Relaxed structures: P63/mmc MnTe(0001) on Pnma BaCu2S2(101)

4 cells of MnTe(0001) on 1 of BaCu2S2(101), with [2-1-10] along [010]; the film is strained by −2.7% and −3.0% in the plane and +2.2% along its normal. The learned potential PET-MAD placed the film on the substrate, for up to three pairs of terminations. DFT then relaxed up to 6 Å on each side of the interface, with the rest of the substrate held and the rest of the film rigid, and the same atoms of each slab alone.

The interface (16 Ba, 32 Cu, 28 Mn, 32 S and 28 Te atoms), relaxed in r2SCAN+rVV10:
136
Lattice="4.003 0 0 0 13.818 0 0 0 64.8" pbc="T T F"
S 1.01 13.591 6.569
S 3.001 6.069 6.907
Cu 3.011 0.645 7.123
Ba 0.999 3.64 7.289
Cu 2.996 8.12 7.868
Cu 0.996 6.596 8.049
Ba 3.001 11.534 8.288
S 1.002 9.062 8.689
Cu 1.006 0.478 8.776
S 3.002 1.936 9.102
S 0.999 5.166 9.947
Cu 2.999 4.002 10.113
S 1.001 12.665 10.426
Cu 1 10.149 10.794
Ba 2.999 7.3 10.854
Cu 3.002 12.631 11.63
Ba 1.001 1.681 11.673
S 3.002 10.148 12.04
Cu 1.001 5.041 12.395
S 3.002 3.864 12.596
S 1.001 7.194 13.388
S 3.002 0.048 13.654
Cu 3.002 8.529 13.806
Ba 1.001 11.317 14.101
Cu 3.002 2.296 14.409
Cu 1.001 0.618 14.932
Ba 3.002 5.415 15.239
Cu 1.001 8.203 15.534
S 1.001 2.866 15.687
S 3.002 9.539 15.952
S 1.001 12.869 16.745
Cu 3.002 11.691 16.945
S 1.001 6.584 17.3
Ba 3.002 1.233 17.667
Cu 1.001 4.101 17.71
Cu 3.002 6.521 18.493
Ba 1.001 9.389 18.536
S 3.002 4.038 18.903
Cu 1.001 12.749 19.258
S 3.002 11.572 19.458
S 1.001 1.084 20.251
S 3.002 7.756 20.517
Cu 3.002 2.419 20.669
Ba 1.001 5.207 20.964
Cu 3.002 10.004 21.271
Cu 1.001 8.326 21.794
Ba 3.002 13.123 22.102
Cu 1.001 2.093 22.397
S 1.001 10.574 22.549
S 3.002 3.429 22.815
S 1.001 6.759 23.607
Cu 3.002 5.581 23.808
S 1.001 0.474 24.163
Ba 3.002 8.941 24.53
Cu 1.001 11.809 24.573
Cu 3.002 0.411 25.355
Ba 1.001 3.279 25.399
S 3.002 11.746 25.765
Cu 1.001 6.639 26.121
S 3.002 5.462 26.321
S 1.001 8.792 27.113
S 3.002 1.646 27.379
Cu 3.002 10.127 27.532
Ba 1.001 12.915 27.826
Cu 3.007 3.902 28.104
Cu 1.004 2.23 28.633
Ba 2.994 6.987 29.026
Cu 0.994 9.815 29.243
S 1.007 4.426 29.352
S 2.992 11.2 29.669
Cu 2.999 13.437 30.47
S 0.999 0.669 30.619
S 0.984 8.234 31.043
Ba 3.02 3.124 31.428
Ba 0.974 11.126 32.198
Cu 2.99 8.014 32.254
Cu 0.995 6.552 32.925
Cu 1.034 0.516 33.05
S 2.997 5.763 33.419
S 3.016 13.15 33.639
Te 1.04 2.844 34.183
Te 2.916 9.479 34.397
Mn 3.046 1.274 35.048
Mn 2.846 4.967 35.749
Mn 2.895 11.974 35.874
Mn 0.893 8.619 36.068
Te 2.864 7.352 37.533
Te 2.834 0.53 37.575
Te 0.818 4.059 37.572
Te 0.876 10.963 37.56
Mn 0.832 1.717 39.157
Mn 2.835 5.134 39.256
Mn 0.852 8.565 39.252
Mn 2.861 12.089 39.272
Te 2.848 2.852 40.915
Te 0.846 6.307 40.915
Te 2.848 9.761 40.915
Te 0.846 13.216 40.915
Mn 0.846 1.701 42.593
Mn 2.848 5.155 42.593
Mn 0.846 8.61 42.593
Mn 2.848 12.064 42.593
Te 2.848 0.549 44.272
Te 0.846 4.004 44.272
Te 2.848 7.458 44.272
Te 0.846 10.913 44.272
Mn 0.846 1.701 45.951
Mn 2.848 5.155 45.951
Mn 0.846 8.61 45.951
Mn 2.848 12.064 45.951
Te 2.848 2.852 47.629
Te 0.846 6.307 47.629
Te 2.848 9.761 47.629
Te 0.846 13.216 47.629
Mn 0.846 1.701 49.308
Mn 2.848 5.155 49.308
Mn 0.846 8.61 49.308
Mn 2.848 12.064 49.308
Te 2.848 0.549 50.986
Te 0.846 4.004 50.986
Te 2.848 7.458 50.986
Te 0.846 10.913 50.986
Mn 0.847 1.599 52.689
Mn 0.847 8.508 52.689
Mn 2.849 5.26 52.795
Mn 2.849 12.169 52.795
Te 2.851 2.853 54.264
Te 2.851 9.762 54.264
Te 0.847 6.314 54.788
Te 0.847 13.224 54.788
Mn 0.851 1.933 56.027
Mn 0.851 8.841 56.027
Mn 2.852 4.726 56.453
Mn 2.852 11.635 56.453
Te 0.85 3.675 58.053
Te 0.85 10.584 58.053

The strained slab of P63/mmc MnTe(0001) alone (28 Mn and 28 Te atoms), relaxed in r2SCAN+rVV10:
56
Lattice="4.003 0 0 0 13.818 0 0 0 38.4" pbc="T T F"
Te 2.84 3.176 7.306
Te 2.837 10.085 7.306
Mn 0.838 2.106 8.843
Mn 0.836 9.015 8.843
Mn 2.838 4.932 9.287
Mn 2.837 11.841 9.287
Te 2.837 0.521 10.465
Te 2.837 7.43 10.465
Te 0.837 3.986 10.972
Te 0.837 10.895 10.972
Mn 0.837 1.567 12.374
Mn 0.836 8.476 12.374
Mn 2.839 5.227 12.5
Mn 2.839 12.136 12.5
Te 2.841 2.833 14.165
Te 0.839 6.287 14.165
Te 2.841 9.742 14.165
Te 0.839 13.196 14.165
Mn 0.839 1.681 15.843
Mn 2.841 5.136 15.843
Mn 0.839 8.59 15.843
Mn 2.841 12.045 15.843
Te 2.841 0.53 17.522
Te 0.839 3.984 17.522
Te 2.841 7.439 17.522
Te 0.839 10.893 17.522
Mn 0.839 1.681 19.2
Mn 2.841 5.136 19.2
Mn 0.839 8.59 19.2
Mn 2.841 12.045 19.2
Te 2.841 2.833 20.879
Te 0.839 6.287 20.879
Te 2.841 9.742 20.879
Te 0.839 13.196 20.879
Mn 0.839 1.681 22.558
Mn 2.841 5.136 22.558
Mn 0.839 8.59 22.558
Mn 2.841 12.045 22.558
Te 2.841 0.53 24.236
Te 0.839 3.984 24.236
Te 2.841 7.439 24.236
Te 0.839 10.893 24.236
Mn 0.84 1.58 25.939
Mn 0.84 8.489 25.939
Mn 2.842 5.241 26.045
Mn 2.842 12.15 26.045
Te 2.844 2.834 27.514
Te 2.844 9.743 27.514
Te 0.84 6.295 28.037
Te 0.84 13.204 28.037
Mn 0.844 1.913 29.277
Mn 0.844 8.822 29.277
Mn 2.845 4.707 29.703
Mn 2.845 11.616 29.703
Te 0.843 3.656 31.303
Te 0.843 10.565 31.303

The interface (16 Ba, 32 Cu, 28 Mn, 32 S and 28 Te atoms), relaxed in r2SCAN+rVV10:
136
Lattice="4.003 0 0 0 13.818 0 0 0 64.8" pbc="T T F"
S 0.993 11.315 6.545
S 1.007 5.126 7.014
Cu 2.992 10.472 7.171
Ba 2.998 13.487 7.554
Cu 0.998 3.072 7.839
Cu 3.007 5.098 8.09
Ba 0.999 7.767 8.373
S 2.999 2.381 8.738
Cu 0.998 11.154 9.025
S 3.003 9.895 9.386
S 1.002 13.27 10.082
S 3.005 6.178 10.329
Cu 3.003 0.844 10.509
Ba 0.999 3.646 10.828
Cu 2.997 8.368 11.196
Cu 0.998 6.708 11.64
Ba 3.002 11.525 11.947
Cu 1.001 0.495 12.241
S 1.001 8.976 12.394
S 3.002 1.831 12.66
S 1.001 5.161 13.452
Cu 3.002 3.983 13.652
S 1.001 12.694 14.008
Ba 3.002 7.343 14.374
Cu 1.001 10.211 14.417
Ba 1.001 1.681 15.243
Cu 3.002 12.631 15.2
S 3.002 10.148 15.61
Cu 1.001 5.041 15.965
S 3.002 3.864 16.166
S 1.001 7.194 16.958
S 3.002 0.048 17.224
Cu 3.002 8.529 17.376
Ba 1.001 11.317 17.671
Cu 3.002 2.296 17.978
Cu 1.001 0.618 18.502
Ba 3.002 5.415 18.809
Cu 1.001 8.203 19.104
S 1.001 2.866 19.256
S 3.002 9.539 19.522
S 1.001 12.869 20.314
Cu 3.002 11.691 20.515
S 1.001 6.584 20.87
Ba 3.002 1.233 21.237
Cu 1.001 4.101 21.28
Cu 3.002 6.521 22.063
Ba 1.001 9.389 22.106
S 3.002 4.038 22.472
Cu 1.001 12.749 22.828
S 3.002 11.572 23.028
S 1.001 1.084 23.82
S 3.002 7.756 24.086
Cu 3.002 2.419 24.239
Ba 1.001 5.207 24.534
Cu 3.002 10.004 24.841
Cu 1.001 8.326 25.364
Ba 3.002 13.123 25.672
Cu 1.001 2.093 25.967
S 1.001 10.574 26.119
S 3.002 3.429 26.385
S 1.001 6.759 27.177
Cu 3.002 5.581 27.378
S 1.001 0.474 27.733
Ba 3.002 8.958 28.1
Cu 1.004 11.813 28.156
Cu 3.002 0.465 28.921
Ba 0.995 3.294 28.964
S 3.006 11.769 29.356
Cu 0.994 6.653 29.654
S 2.997 5.45 29.897
S 1.004 8.811 30.668
S 2.987 1.707 30.932
Cu 3.03 10.148 31.107
Ba 1.008 13.039 31.396
Cu 3.003 3.924 31.835
Cu 1.003 2.406 32.17
Ba 2.981 7.011 32.429
Cu 1.027 10.042 32.816
S 0.992 4.524 33.149
S 3.014 11.261 33.205
Te 0.833 0.936 34.313
Te 0.966 8.306 34.76
Mn 0.928 3.479 35.412
Mn 3.729 10.684 35.463
Mn 2.817 0.235 36.009
Mn 2.942 7.241 36.331
Te 0.801 12.639 37.438
Te 2.879 2.533 37.488
Te 0.913 5.745 37.519
Te 2.862 9.448 37.822
Mn 2.897 0.114 39.195
Mn 0.882 3.527 39.258
Mn 2.897 6.987 39.313
Mn 0.863 10.507 39.353
Te 0.883 1.255 40.955
Te 2.885 4.709 40.955
Te 0.883 8.164 40.955
Te 2.885 11.618 40.955
Mn 2.885 0.103 42.633
Mn 0.883 3.558 42.633
Mn 2.885 7.012 42.633
Mn 0.883 10.467 42.633
Te 2.885 2.406 44.312
Te 0.883 5.861 44.312
Te 2.885 9.315 44.312
Te 0.883 12.77 44.312
Mn 2.885 0.103 45.99
Mn 0.883 3.558 45.99
Mn 2.885 7.012 45.99
Mn 0.883 10.467 45.99
Te 0.883 1.255 47.669
Te 2.885 4.709 47.669
Te 0.883 8.164 47.669
Te 2.885 11.618 47.669
Mn 2.885 0.103 49.348
Mn 0.883 3.558 49.348
Mn 2.885 7.012 49.348
Mn 0.883 10.467 49.348
Te 2.885 2.406 51.026
Te 0.883 5.861 51.026
Te 2.885 9.315 51.026
Te 0.883 12.77 51.026
Mn 2.886 0.002 52.729
Mn 2.886 6.911 52.729
Mn 0.885 3.663 52.835
Mn 0.885 10.572 52.835
Te 0.887 1.256 54.304
Te 0.887 8.165 54.304
Te 2.886 4.717 54.828
Te 2.886 11.626 54.828
Mn 2.89 0.335 56.067
Mn 2.89 7.244 56.067
Mn 0.888 3.129 56.493
Mn 0.888 10.038 56.493
Te 2.889 2.078 58.093
Te 2.889 8.987 58.093

The interface (16 Ba, 32 Cu, 28 Mn, 32 S and 28 Te atoms), relaxed in r2SCAN+rVV10:
136
Lattice="4.003 0 0 0 13.818 0 0 0 67.2" pbc="T T F"
S 1.002 4.629 7.087
Cu 3 5.043 7.83
Ba 0.996 7.676 7.946
S 3 9.978 8.649
Cu 0.999 11.104 8.795
S 1.002 13.327 9.498
S 3.004 6.244 9.933
Cu 3.002 0.431 10.054
Ba 1.001 3.598 10.123
Cu 2.993 8.517 10.545
Cu 0.999 6.721 11.128
Ba 3 11.479 11.441
Cu 0.998 0.459 11.706
S 0.999 8.999 11.85
S 3.004 1.889 11.958
S 1.001 5.161 12.871
Cu 3.002 3.983 13.072
S 1.001 12.694 13.427
Ba 3.002 7.343 13.794
Cu 1.001 10.211 13.837
Cu 3.002 12.631 14.62
Ba 1.001 1.681 14.663
S 3.002 10.148 15.029
Cu 1.001 5.041 15.385
S 3.002 3.864 15.585
S 1.001 7.194 16.377
S 3.002 0.048 16.643
Cu 3.002 8.529 16.796
Ba 1.001 11.317 17.09
Cu 3.002 2.296 17.398
Cu 1.001 0.618 17.921
Ba 3.002 5.415 18.229
Cu 1.001 8.203 18.523
S 1.001 2.866 18.676
S 3.002 9.539 18.942
S 1.001 12.869 19.734
Cu 3.002 11.691 19.934
S 1.001 6.584 20.29
Ba 3.002 1.233 20.656
Cu 1.001 4.101 20.7
Cu 3.002 6.521 21.482
Ba 1.001 9.389 21.525
S 3.002 4.038 21.892
Cu 1.001 12.749 22.247
S 3.002 11.572 22.448
S 1.001 1.084 23.24
S 3.002 7.756 23.506
Cu 3.002 2.419 23.658
Ba 1.001 5.207 23.953
Cu 3.002 10.004 24.261
Cu 1.001 8.326 24.784
Ba 3.002 13.123 25.091
Cu 1.001 2.093 25.386
S 1.001 10.574 25.539
S 3.002 3.429 25.805
S 1.001 6.759 26.597
Cu 3.002 5.581 26.797
S 1.001 0.474 27.152
Ba 3.002 8.941 27.519
Cu 1.001 11.809 27.562
Cu 3.002 0.411 28.345
Ba 1.001 3.279 28.388
S 3.002 11.746 28.755
Cu 1.001 6.639 29.11
S 3.002 5.51 29.407
S 1 8.718 30.236
S 3.001 1.747 30.334
Cu 3.003 10.108 30.499
Ba 1.001 12.891 30.675
Cu 3.008 4.017 31.196
Cu 1 2.186 31.539
Cu 0.998 10.133 32.242
Ba 2.997 7.151 32.271
S 0.998 4.57 32.6
S 3 11.002 32.695
S 1 0.482 33.221
Cu 3.002 13.201 33.276
Ba 3.002 2.572 34.169
Cu 0.978 5.45 34.873
Te 1.002 8.078 35.398
S 3.006 4.81 36.237
Te 1.007 1.266 36.589
Mn 3.006 8.923 37.235
Mn 1.009 5.893 37.526
Mn 3.01 2.786 37.786
Mn 1.007 12.999 38.181
Te 1.009 10.423 38.891
Te 3.011 7.106 39.345
Te 1.009 3.77 39.535
Te 3.009 0.199 39.716
Mn 3.008 9.467 40.934
Mn 1.009 6.043 41.134
Mn 3.01 2.593 41.169
Mn 1.008 12.897 41.275
Te 1.008 1.394 42.818
Te 3.01 4.848 42.818
Te 1.008 8.303 42.818
Te 3.01 11.757 42.818
Mn 3.01 2.545 44.497
Mn 1.008 6 44.497
Mn 3.01 9.454 44.497
Mn 1.008 12.909 44.497
Te 3.01 0.242 46.175
Te 1.008 3.697 46.175
Te 3.01 7.151 46.175
Te 1.008 10.606 46.175
Mn 3.01 2.545 47.854
Mn 1.008 6 47.854
Mn 3.01 9.454 47.854
Mn 1.008 12.909 47.854
Te 1.008 1.394 49.532
Te 3.01 4.848 49.532
Te 1.008 8.303 49.532
Te 3.01 11.757 49.532
Mn 3.01 2.545 51.211
Mn 1.008 6 51.211
Mn 3.01 9.454 51.211
Mn 1.008 12.909 51.211
Te 3.01 0.242 52.89
Te 1.008 3.697 52.89
Te 3.01 7.151 52.89
Te 1.008 10.606 52.89
Mn 3.01 2.647 54.592
Mn 3.01 9.556 54.592
Mn 1.01 5.895 54.698
Mn 1.01 12.804 54.698
Te 1.012 1.393 56.167
Te 1.012 8.302 56.167
Te 3.011 4.84 56.691
Te 3.011 11.749 56.691
Mn 3.015 2.313 57.93
Mn 3.015 9.222 57.93
Mn 1.013 6.429 58.356
Mn 1.013 13.338 58.356
Te 3.014 0.571 59.956
Te 3.014 7.48 59.956
